Relaxed structures from a DFT study of these cases:
- an O vacancy with added S near the interface of amorphous Al2O3 on amorphous In3GaZn2O8
- an O vacancy near the interface of amorphous Al2O3 on amorphous In3GaZn2O8

They can include metastable forms and reference structures, such as a clean host or a free molecule. Learned potentials proposed many of the starting structures, and made any amorphous part.

A periodic cell (Al52Ga10In30O157SZn20, charge +3, net moment 1 μB), relaxed in HSE06:
270
Lattice="11 0 0 0 11 0 0 0 26.1985" pbc="T T T"
O 0.317 10.035 0.201
O 7.529 9.448 0.256
In 8.256 3.5 0.379
In 2.568 3.761 0.629
O 5.542 7.147 0.604
Zn 6.913 0.212 0.787
Zn 3.589 0.338 0.75
O 9.223 5.154 1.032
Ga 5.742 5.269 1.034
In 3.482 7.449 1.086
In 9.386 9.094 1.058
O 5.988 3.197 1.153
O 1.333 7.693 1.152
O 3.865 5.214 1.407
In 0.084 6.01 1.378
Zn 0.068 2.441 1.586
O 9.203 2.246 1.703
O 3.275 9.67 1.73
O 3.317 2.047 1.895
Zn 1.337 9.691 1.924
O 1.046 3.997 2.271
O 5.862 0.123 2.445
O 9.458 7.488 2.389
O 0.87 0.789 2.532
O 8.861 10.505 2.561
Zn 8.454 5.738 2.71
In 5.35 2.13 2.777
O 6.512 5.648 2.77
O 3.982 7.266 3.149
Ga 2.349 1.523 3.41
Zn 4.134 5.179 3.381
Ga 10.334 0.111 3.457
Zn 8.904 2.741 3.511
In 4.306 9.48 3.523
O 0.583 6.518 3.63
O 0.244 9.448 3.607
O 7.179 1.997 3.923
O 9.454 4.518 4.037
Ga 10.216 7.75 4.07
In 7.282 10.713 4.103
O 4.71 3.51 4.22
Zn 2.349 7.111 4.236
O 3.561 0.384 4.26
In 0.645 4.463 4.313
O 6.139 8.964 4.251
In 6.385 6.918 4.543
O 10.063 1.495 4.596
O 1.777 2.572 4.818
O 2.667 5.284 4.821
O 8.524 7.134 4.967
O 2.977 8.716 5.173
Zn 1.2 9.469 5.319
O 8.831 10.194 5.547
In 6.387 2.901 5.607
O 6.849 5.004 5.689
O 10.821 8.127 5.878
Zn 4.375 0.54 5.991
O 6.418 0.561 5.98
In 3.222 3.765 6.001
In 8.956 5.047 6.037
O 5.246 7.011 6.332
In 9.117 1.07 6.424
Zn 1.194 1.525 6.387
O 0.095 4.825 6.359
O 4.617 2.392 6.642
In 8.828 8.418 6.705
O 8.194 3.003 6.785
O 1.348 10.632 6.797
Zn 0.381 6.604 7.015
In 3.907 8.346 7.04
Zn 5.868 5.47 7.299
O 10.683 1.733 7.519
O 2.177 2.823 7.608
O 9.341 6.5 7.632
O 4.345 10.376 7.601
O 1.792 7.83 7.812
O 7.213 8.88 7.908
In 6.442 10.881 7.983
O 4.239 4.71 8.129
Ga 0.963 9.537 8.169
O 8.345 0.653 8.391
In 4.016 2.609 8.678
In 0.425 3.068 8.809
In 7.845 2.832 8.877
O 10.234 9.337 8.883
O 5.969 1.806 9
O 6.921 4.85 8.959
O 4.358 8.137 9.197
Zn 8.712 5.674 9.262
O 9.626 3.917 9.691
Zn 2.393 7.619 9.69
In 6.53 8.221 9.697
O 1.88 9.751 9.786
In 3.978 10.226 9.806
In 4.954 5.192 10.02
In 9.334 0.058 10.068
O 3.28 1.194 10.067
O 1.853 3.644 10.246
O 6.057 10.223 10.18
O 10.87 1.407 10.359
O 8.53 7.338 10.383
Ga 10.188 8.173 10.363
O 0.578 7.014 10.472
Zn 1.507 0.456 10.681
O 4.64 3.339 10.845
O 8.086 1.798 10.89
O 3.246 6.31 10.933
Zn 6.058 1.731 10.971
O 6.026 6.627 11.046
In 1.421 5.335 11.307
Ga 3.01 2.708 11.504
O 9.978 9.578 11.618
In 9.772 2.707 11.675
Zn 7.681 6.994 12.14
In 4.466 7.577 12.133
O 3.628 9.54 12.07
O 1.99 1.388 12.331
O 0.082 4.127 12.44
O 5.31 1.304 12.689
O 6.175 8.594 12.732
Zn 5.383 10.402 12.838
O 2.696 4.165 12.863
O 8.184 5.086 12.949
O 10.021 1.364 13.331
Ga 9.958 9.04 13.424
O 8.585 7.831 13.602
Ga 0.822 1.168 13.71
In 2.376 9.124 13.687
Al 1.207 3.989 13.814
O 0.529 8.077 13.847
S 9.53 5.259 13.915
O 3.509 7.221 13.933
O 5.534 4.082 14.016
Zn 3.876 5.156 14.097
Ga 5.762 2.196 14.198
Al 7.25 4.367 14.346
O 7.592 2.632 14.509
O 1.274 10.657 14.549
In 6.997 8.648 14.649
O 6.226 10.544 14.698
O 1.08 2.604 14.779
O 1.197 5.352 14.841
O 9.422 10.008 14.939
In 9.023 1.191 15.23
Al 0.604 6.953 15.246
O 7.209 5.723 15.489
O 3.127 9.31 15.644
O 5.181 1.704 15.909
O 3.986 5.773 15.99
Al 3.625 7.612 15.993
O 5.582 7.697 15.988
O 10.08 7.252 16.109
Al 6.024 0.166 16.321
Al 1.859 10.417 16.294
O 2.879 3.517 16.401
O 1.903 7.055 16.411
Al 9.766 9.029 16.404
Al 5.677 5.857 16.515
O 10.313 2.087 16.623
Al 1.213 2.591 16.606
Al 2.186 5.187 16.616
Al 8.478 6.513 16.593
O 8.04 8.374 16.693
O 7.737 0.392 16.773
O 2.023 1.05 16.873
Al 4.409 2.922 17.02
O 0.31 9.689 16.974
O 0.526 4.247 17.158
O 5.679 4.201 17.303
O 5.424 9.896 17.4
Al 9.796 3.544 17.498
O 8.82 5.045 17.483
Al 6.41 8.344 17.549
O 8.016 2.787 17.871
O 6.771 6.47 17.901
O 3.945 7.737 17.938
Al 7.245 4.308 18.165
O 2.576 10.183 18.188
Al 7.882 1.143 18.385
O 2.482 5.297 18.397
Al 4.08 9.405 18.446
O 4.174 1.977 18.462
Al 2.498 1.071 18.732
Al 0.829 9.582 18.712
O 1.369 2.515 18.771
Al 2.694 6.927 18.94
Al 1.094 4.348 19.086
O 6.433 0.559 19.197
O 1.323 7.972 19.206
O 9.325 0.801 19.345
O 10.129 3.431 19.271
O 6.754 8.546 19.273
O 10.127 9.055 19.255
O 10.996 5.71 19.464
O 0.798 0.174 19.573
Al 10.856 1.804 19.585
Al 7.19 6.813 19.729
O 7.46 4.748 19.868
Al 10.659 7.403 19.924
Al 5.036 1.523 19.993
Al 9.403 5.013 20.007
O 8.902 6.797 19.983
O 4.497 9.359 20.193
Al 9.454 10.295 20.285
O 3.327 0.839 20.401
Al 6.337 9.988 20.37
O 3.417 6.752 20.541
O 1.832 4.271 20.875
O 5.899 6.387 20.866
O 5.878 2.833 20.96
O 7.949 10.187 21.095
O 0.426 1.873 21.291
Al 6.076 4.631 21.348
Al 4.789 7.748 21.328
O 5.536 0.372 21.42
Al 0.928 0.163 21.501
Al 3.749 10.461 21.527
Al 2.906 5.477 21.634
O 0.096 7.412 21.64
O 2.041 9.799 21.56
O 9.785 4.643 21.673
O 10.389 10.37 21.746
O 6.14 8.784 21.977
Al 1.353 3.081 22.088
O 4.326 4.564 22.213
Al 6.473 1.69 22.311
Al 1.657 8.134 22.399
Al 0.071 5.745 22.554
O 3.584 8.266 22.586
O 8.132 2.276 22.695
Al 7.525 9.56 22.692
O 7.14 4.841 22.833
O 1.85 6.287 22.784
O 2.733 2.396 23.01
Al 8.766 4.063 22.995
O 0.618 4.038 23.32
O 3.941 10.902 23.316
O 0.985 0.391 23.438
Al 10.412 9.967 23.447
Al 4.108 3.385 23.521
O 8.943 8.875 23.494
O 7.008 0.073 23.585
O 5.551 2.373 23.693
O 9.802 5.862 23.814
Al 2.611 0.849 23.893
O 0.704 8.775 23.868
O 4.976 6.441 24.056
Al 6.511 5.751 24.238
Al 4.106 7.901 24.214
Al 8.494 1.463 24.258
Al 9.215 7.354 24.44
Al 5.381 10.799 24.352
O 9.796 0.295 24.566
O 9.31 3.335 24.601
O 7.516 7.095 24.847
O 5.351 9.091 24.812
Al 0.041 3.826 24.946
O 3.984 3.378 25.301
O 2.784 8.028 25.35
Al 0.489 0.582 25.358
O 2.303 0.596 25.562
Al 5.665 2.584 25.594
O 6.562 4.593 25.575
Al 0.987 8.381 25.624
O 7.43 1.775 25.658
O 5.166 0.754 25.836
O 0.423 2.307 25.837
O 10.234 7.739 25.82
Al 6.509 8.196 25.814
O 0.993 4.915 25.96

A periodic cell (Al52Ga10In30O157SZn20, charge +2), relaxed in HSE06:
270
Lattice="11 0 0 0 11 0 0 0 26.1985" pbc="T T T"
O 7.513 9.469 0.241
O 0.286 10.055 0.196
In 8.217 3.511 0.407
O 5.521 7.191 0.613
Zn 3.55 0.359 0.748
In 2.566 3.784 0.65
Zn 6.89 0.224 0.795
O 9.221 5.164 1.018
Ga 5.732 5.314 1.043
In 3.45 7.478 1.075
O 1.296 7.712 1.121
In 9.357 9.087 1.076
O 5.978 3.187 1.151
O 3.863 5.237 1.413
In 0.081 6.013 1.393
Zn 0.05 2.438 1.598
O 9.181 2.257 1.716
O 3.253 9.692 1.73
O 3.301 2.053 1.899
Zn 1.315 9.697 1.927
O 1.033 4.009 2.253
O 9.459 7.489 2.408
O 5.862 0.132 2.451
O 0.864 0.803 2.549
O 8.861 10.495 2.59
Zn 8.46 5.729 2.714
In 5.345 2.135 2.799
O 6.513 5.677 2.77
O 3.939 7.297 3.126
Ga 2.355 1.524 3.436
Zn 4.162 5.215 3.403
Ga 10.338 0.104 3.486
Zn 8.895 2.727 3.543
In 4.303 9.479 3.53
O 0.593 6.531 3.615
O 0.257 9.452 3.624
O 7.166 1.986 3.953
O 9.453 4.516 4.024
Ga 10.222 7.753 4.108
O 4.728 3.534 4.221
O 6.153 8.961 4.223
In 7.288 10.715 4.152
O 3.585 0.396 4.274
In 0.664 4.475 4.301
Zn 2.351 7.13 4.273
O 10.034 1.476 4.622
In 6.456 6.938 4.588
O 1.78 2.59 4.824
O 2.69 5.297 4.824
O 8.565 7.16 5.02
O 3.012 8.727 5.203
Zn 1.235 9.484 5.34
In 6.383 2.909 5.638
O 8.831 10.176 5.618
O 6.883 5.015 5.695
O 10.871 8.131 5.896
Zn 4.395 0.531 6.032
O 6.437 0.538 6.033
In 8.99 5.041 6.047
In 3.206 3.799 6.055
O 0.121 4.865 6.299
O 5.273 7.018 6.335
Zn 1.203 1.567 6.433
In 9.124 1.052 6.488
O 4.604 2.398 6.639
O 8.185 2.99 6.798
In 8.904 8.437 6.842
O 1.327 10.659 6.814
Zn 0.439 6.604 7.027
In 3.954 8.334 7.098
Zn 5.898 5.488 7.319
O 10.669 1.845 7.504
O 2.171 2.839 7.644
O 9.401 6.476 7.643
O 4.376 10.355 7.63
O 1.872 7.819 7.818
In 6.488 10.843 8.048
O 4.256 4.729 8.135
O 7.264 8.838 8.069
Ga 0.989 9.514 8.168
O 8.393 0.641 8.488
In 4.015 2.622 8.699
O 10.252 9.249 8.801
In 7.848 2.825 8.902
O 6.931 4.851 8.949
O 5.978 1.807 8.986
In 0.403 2.972 8.977
Zn 8.729 5.655 9.243
O 4.431 8.14 9.293
O 9.58 3.915 9.743
Zn 2.454 7.624 9.732
O 1.892 9.738 9.783
In 4.004 10.217 9.844
In 4.996 5.196 10.045
In 6.655 8.264 9.956
O 3.287 1.177 10.059
O 1.907 3.626 10.248
O 6.094 10.291 10.231
In 9.282 0.173 10.286
Ga 10.228 8.155 10.313
O 10.872 1.432 10.445
O 8.611 7.249 10.445
O 0.644 7.023 10.453
Zn 1.493 0.444 10.653
O 4.645 3.327 10.835
Zn 6.029 1.75 10.98
O 8.04 1.836 10.971
O 3.305 6.296 10.986
O 6.125 6.537 11.149
In 1.461 5.321 11.304
Ga 3.019 2.666 11.534
O 9.961 9.537 11.605
In 9.452 3.078 11.914
O 3.666 9.516 12.036
Zn 7.976 6.41 12.146
In 4.57 7.575 12.147
O 2.031 1.288 12.33
O 0.059 4.306 12.45
O 6.274 8.688 12.606
O 5.22 1.303 12.689
O 2.665 4.071 12.849
O 8.146 4.588 12.759
Zn 5.441 10.421 12.803
O 9.967 1.44 13.335
Ga 9.965 8.867 13.373
Ga 0.774 1.163 13.63
O 8.661 7.565 13.569
In 2.399 9.171 13.623
O 0.606 7.998 13.742
Al 1.119 4.018 13.822
O 3.593 7.272 13.938
Zn 3.832 5.141 14.008
O 5.487 4.04 14.061
Ga 5.684 2.161 14.212
Al 7.261 4.249 14.22
O 7.508 2.506 14.546
In 7.102 8.575 14.531
O 1.208 10.635 14.504
O 1.12 2.558 14.742
O 6.29 10.472 14.665
O 1.595 5.387 14.791
O 9.364 9.871 14.859
In 9.01 1.133 15.209
Al 0.76 6.922 15.168
S 10.077 4.467 15.274
O 7.301 5.585 15.43
O 3.161 9.358 15.587
O 5.107 1.602 15.908
O 4.067 5.771 15.941
O 5.666 7.648 15.898
Al 3.724 7.65 15.904
O 10.27 7.268 16.049
Al 1.845 10.408 16.233
Al 6.031 0.089 16.268
Al 8.783 6.272 16.298
O 2.815 3.509 16.446
Al 5.756 5.797 16.424
O 2.004 7.109 16.382
Al 9.78 8.96 16.362
Al 2.418 5.255 16.496
Al 1.153 2.536 16.558
O 0.11 4.255 16.647
O 8.12 8.164 16.646
O 7.73 0.358 16.77
O 2.015 1.032 16.845
O 10.274 1.923 16.759
O 0.294 9.707 16.935
Al 4.373 2.867 16.988
O 5.636 4.135 17.241
O 5.467 9.814 17.348
Al 9.563 3.442 17.475
Al 6.479 8.233 17.488
O 8.757 5.112 17.682
O 7.892 2.811 17.894
O 3.934 7.725 17.884
O 6.544 6.377 17.976
Al 7.127 4.389 18.194
O 2.585 10.173 18.167
O 2.29 5.302 18.29
Al 7.819 1.137 18.363
Al 4.098 9.382 18.377
O 4.117 1.98 18.466
O 1.3 2.625 18.602
Al 2.462 1.072 18.684
Al 0.813 9.601 18.661
Al 2.629 6.944 18.832
O 6.369 0.555 19.171
O 10.114 3.458 19.201
Al 1.078 4.365 19.233
O 1.267 7.98 19.157
O 6.752 8.54 19.23
O 10.107 9.095 19.237
O 9.266 0.83 19.34
O 0.796 0.234 19.473
Al 10.81 1.817 19.477
O 10.968 5.721 19.465
Al 7.13 6.809 19.713
O 7.388 4.739 19.919
Al 9.332 5.04 19.919
Al 10.602 7.43 19.895
Al 4.987 1.535 19.99
O 8.85 6.817 19.981
O 4.465 9.366 20.148
Al 6.302 9.982 20.323
Al 9.403 10.317 20.26
O 3.248 0.875 20.404
O 3.361 6.736 20.451
O 1.844 4.26 20.884
O 5.851 6.403 20.883
O 5.822 2.834 20.974
O 7.903 10.205 21.071
O 0.435 1.916 21.185
Al 4.735 7.765 21.261
Al 0.928 0.203 21.432
O 5.48 0.375 21.391
Al 6.05 4.643 21.352
O 2.012 9.805 21.512
Al 3.721 10.484 21.486
O 9.743 4.661 21.609
Al 2.892 5.514 21.624
O 0.044 7.45 21.611
O 10.376 10.424 21.691
O 6.087 8.8 21.938
Al 1.319 3.077 22.101
O 4.294 4.594 22.221
Al 6.439 1.683 22.316
Al 1.608 8.154 22.365
Al 0.002 5.769 22.502
O 3.538 8.221 22.549
O 8.099 2.303 22.685
O 1.783 6.294 22.74
Al 7.468 9.578 22.664
O 7.101 4.858 22.845
O 2.708 2.431 23.024
Al 8.744 4.113 22.972
O 0.545 4.043 23.298
O 3.897 10.898 23.289
O 0.962 0.445 23.371
O 8.91 8.915 23.448
Al 10.381 10.011 23.393
O 6.94 0.088 23.543
Al 4.088 3.415 23.532
O 5.519 2.385 23.696
O 9.728 5.893 23.753
O 0.672 8.82 23.837
Al 2.582 0.863 23.868
O 4.923 6.429 24.107
Al 6.478 5.772 24.248
Al 4.068 7.902 24.192
Al 8.508 1.544 24.257
Al 5.337 10.806 24.335
Al 9.172 7.394 24.402
O 9.78 0.331 24.528
O 9.28 3.361 24.59
O 7.476 7.139 24.816
O 5.315 9.098 24.785
Al 0.02 3.827 24.948
O 3.968 3.391 25.312
O 2.745 8.054 25.325
Al 0.458 0.591 25.351
O 2.271 0.595 25.533
O 7.412 1.786 25.645
Al 5.637 2.573 25.602
O 6.559 4.639 25.604
Al 0.945 8.409 25.602
O 5.134 0.753 25.826
O 0.381 2.308 25.835
O 10.192 7.772 25.781
Al 6.478 8.227 25.805
O 0.981 4.92 25.947

A periodic cell (Al52Ga10In30O157SZn20, charge +2), relaxed in HSE06:
270
Lattice="11 0 0 0 11 0 0 0 26.1985" pbc="T T T"
O 7.54 9.456 0.249
O 0.335 10.045 0.191
In 8.258 3.503 0.393
In 2.581 3.768 0.636
O 5.548 7.157 0.597
Zn 6.931 0.218 0.809
Zn 3.604 0.351 0.762
O 9.235 5.164 1.014
Ga 5.746 5.279 1.041
In 3.486 7.461 1.081
O 1.338 7.7 1.133
In 9.387 9.093 1.076
O 5.998 3.193 1.156
O 3.874 5.222 1.41
In 0.096 6.015 1.393
Zn 0.067 2.445 1.597
O 9.2 2.255 1.722
O 3.275 9.683 1.73
O 3.314 2.057 1.898
Zn 1.339 9.702 1.925
O 1.046 4.008 2.261
O 5.864 0.131 2.446
O 9.449 7.49 2.401
O 0.871 0.807 2.549
O 8.854 10.511 2.57
Zn 8.456 5.733 2.7
In 5.348 2.136 2.79
O 6.517 5.665 2.767
O 3.965 7.28 3.137
Ga 2.356 1.544 3.43
Zn 4.146 5.196 3.401
Ga 10.331 0.122 3.466
Zn 8.89 2.728 3.542
In 4.303 9.487 3.532
O 0.581 6.533 3.609
O 0.235 9.457 3.593
O 7.162 1.989 3.951
O 9.438 4.519 4.019
Ga 10.201 7.752 4.096
In 7.277 10.723 4.142
O 4.709 3.52 4.218
Zn 2.345 7.128 4.247
O 6.143 8.972 4.239
O 3.583 0.408 4.262
In 0.644 4.478 4.298
O 10.02 1.472 4.628
In 6.423 6.936 4.567
O 1.764 2.598 4.819
O 2.672 5.3 4.822
O 8.535 7.159 5.005
O 2.984 8.739 5.169
Zn 1.206 9.492 5.302
In 6.347 2.914 5.626
O 8.796 10.186 5.61
O 6.845 5.018 5.69
O 10.841 8.139 5.87
Zn 4.36 0.558 6.02
O 6.414 0.573 6.033
In 8.953 5.05 6.03
In 3.162 3.814 6.073
O 0.088 4.866 6.296
O 5.23 7.017 6.314
Zn 1.145 1.574 6.4
In 9.064 1.054 6.486
O 4.566 2.414 6.65
O 8.136 2.994 6.806
In 8.87 8.447 6.824
O 1.314 10.668 6.772
Zn 0.399 6.611 7.006
In 3.908 8.346 7.058
Zn 5.834 5.483 7.298
O 10.62 1.831 7.482
O 2.107 2.84 7.638
O 9.342 6.478 7.625
O 4.341 10.381 7.618
O 1.826 7.827 7.774
O 7.183 8.886 7.998
In 6.431 10.885 8.044
O 4.184 4.728 8.12
Ga 0.927 9.517 8.105
O 8.332 0.655 8.522
In 3.934 2.618 8.7
O 10.186 9.21 8.683
In 7.769 2.833 8.899
O 6.843 4.859 8.944
O 5.897 1.807 9.024
In 0.326 2.972 8.956
Zn 8.658 5.649 9.217
O 4.347 8.15 9.212
O 9.499 3.913 9.722
Zn 2.369 7.644 9.694
O 1.806 9.746 9.734
In 6.531 8.235 9.817
In 3.911 10.226 9.8
In 4.907 5.21 10.027
O 3.203 1.185 10.057
O 1.812 3.641 10.243
Ga 10.132 8.161 10.214
O 5.994 10.232 10.317
In 9.187 0.226 10.357
O 10.808 1.435 10.401
O 0.551 7.036 10.389
O 8.503 7.282 10.361
Zn 1.41 0.439 10.635
O 4.532 3.361 10.862
Zn 5.932 1.88 11.023
O 7.936 1.863 10.996
O 3.218 6.317 10.95
O 6.002 6.615 11.087
In 1.379 5.356 11.276
Ga 2.889 2.688 11.54
O 9.892 9.521 11.543
In 9.317 3.164 11.916
O 3.575 9.491 11.97
Zn 7.84 6.47 12.06
In 4.461 7.56 12.166
O 1.918 1.294 12.323
O 10.929 4.429 12.413
O 7.838 4.613 12.487
Zn 5.471 10.418 12.524
O 5.048 1.252 12.654
O 6.129 8.664 12.736
O 2.512 4.109 12.861
O 9.885 1.346 13.211
Ga 9.945 8.796 13.292
O 8.606 7.543 13.498
Ga 0.669 1.151 13.638
In 2.388 9.237 13.629
O 0.613 8.009 13.696
Al 0.925 4.046 13.824
Zn 3.738 5.102 14.043
O 3.478 7.272 13.956
Ga 5.506 2.17 14.147
O 5.391 4.045 14.066
Al 7.236 4.236 14.101
O 7.323 2.436 14.232
In 7.079 8.567 14.541
O 1.203 10.675 14.545
O 1.092 2.565 14.726
O 6.625 10.614 14.661
In 8.594 0.904 14.844
S 9.619 4.036 14.822
O 9.407 9.808 14.794
O 1.428 5.318 14.899
Al 0.792 6.942 15.13
O 7.208 5.635 15.313
O 3.155 9.396 15.596
O 5.128 1.569 15.899
O 9.579 2.738 15.89
O 10.225 7.173 15.888
Al 3.699 7.671 15.915
O 5.642 7.682 15.9
O 4.038 5.804 15.952
Al 8.708 6.259 16.152
Al 6.123 0.113 16.288
Al 9.804 8.898 16.296
Al 1.823 10.43 16.269
O 3.01 3.53 16.387
Al 5.739 5.8 16.398
O 1.984 7.129 16.378
Al 1.463 2.679 16.453
Al 2.387 5.271 16.555
O 8.128 8.152 16.59
O 7.816 0.413 16.804
O 1.82 1.068 16.929
O 0.288 9.649 16.947
Al 4.508 2.849 17.018
O 0.494 3.999 17.166
O 5.724 4.13 17.215
O 5.508 9.833 17.325
Al 9.708 3.602 17.496
O 8.79 5.136 17.513
Al 6.492 8.223 17.485
O 6.58 6.376 17.945
O 3.953 7.764 17.888
O 8.004 2.838 17.988
O 2.604 10.214 18.148
Al 7.212 4.399 18.166
O 2.442 5.315 18.338
Al 7.892 1.173 18.407
Al 4.13 9.422 18.374
O 4.168 1.939 18.46
Al 0.83 9.577 18.693
Al 2.475 1.064 18.791
Al 2.713 6.949 18.893
O 1.439 2.524 18.966
Al 1.087 4.327 19.064
O 6.435 0.548 19.175
O 1.331 7.97 19.175
O 6.811 8.531 19.214
O 9.373 0.816 19.322
O 10.13 3.417 19.256
O 10.149 9.051 19.268
O 10.975 5.699 19.394
O 0.82 0.164 19.593
Al 10.89 1.828 19.658
Al 7.192 6.795 19.705
O 7.462 4.76 19.892
Al 10.66 7.391 19.903
Al 5.043 1.505 20
Al 9.398 5.021 20.01
O 8.902 6.797 20.032
O 4.525 9.362 20.141
Al 6.367 9.969 20.322
Al 9.485 10.303 20.274
O 3.339 0.824 20.431
O 3.424 6.755 20.504
O 1.805 4.329 20.899
O 5.907 6.39 20.871
O 5.883 2.826 20.959
O 7.97 10.207 21.066
Al 6.092 4.634 21.345
Al 4.806 7.754 21.283
O 5.56 0.358 21.409
O 0.419 1.861 21.363
Al 0.952 0.151 21.528
Al 3.78 10.434 21.528
Al 2.923 5.503 21.632
O 0.14 7.38 21.61
O 2.062 9.784 21.563
O 9.817 4.625 21.665
O 10.404 10.367 21.75
O 6.165 8.789 21.927
Al 1.368 3.099 22.093
O 4.335 4.569 22.204
Al 6.484 1.684 22.311
Al 1.671 8.131 22.392
Al 0.105 5.739 22.55
O 3.625 8.274 22.56
O 8.143 2.284 22.691
Al 7.535 9.573 22.662
O 7.153 4.844 22.835
O 1.889 6.307 22.809
O 2.747 2.403 23.009
Al 8.784 4.076 22.991
O 0.641 4.051 23.336
O 3.962 10.902 23.316
O 1.016 0.368 23.453
Al 4.122 3.395 23.52
O 8.942 8.88 23.479
Al 10.414 9.966 23.451
O 7.018 0.078 23.57
O 5.563 2.378 23.691
O 9.813 5.875 23.791
Al 2.638 0.856 23.897
O 0.699 8.761 23.855
O 4.978 6.431 24.064
Al 6.518 5.751 24.241
Al 4.12 7.9 24.199
Al 8.516 1.483 24.258
Al 9.221 7.361 24.43
Al 5.401 10.8 24.355
O 9.811 0.307 24.556
O 9.322 3.346 24.597
O 7.526 7.096 24.843
O 5.373 9.088 24.791
Al 0.051 3.832 24.958
O 3.996 3.382 25.3
O 2.797 8.05 25.334
Al 0.509 0.588 25.357
O 2.324 0.627 25.567
Al 5.676 2.585 25.597
O 6.57 4.597 25.581
Al 0.992 8.387 25.617
O 7.446 1.78 25.654
O 5.181 0.755 25.835
O 0.418 2.309 25.843
O 10.23 7.759 25.813
Al 6.523 8.201 25.81
O 1.005 4.923 25.963
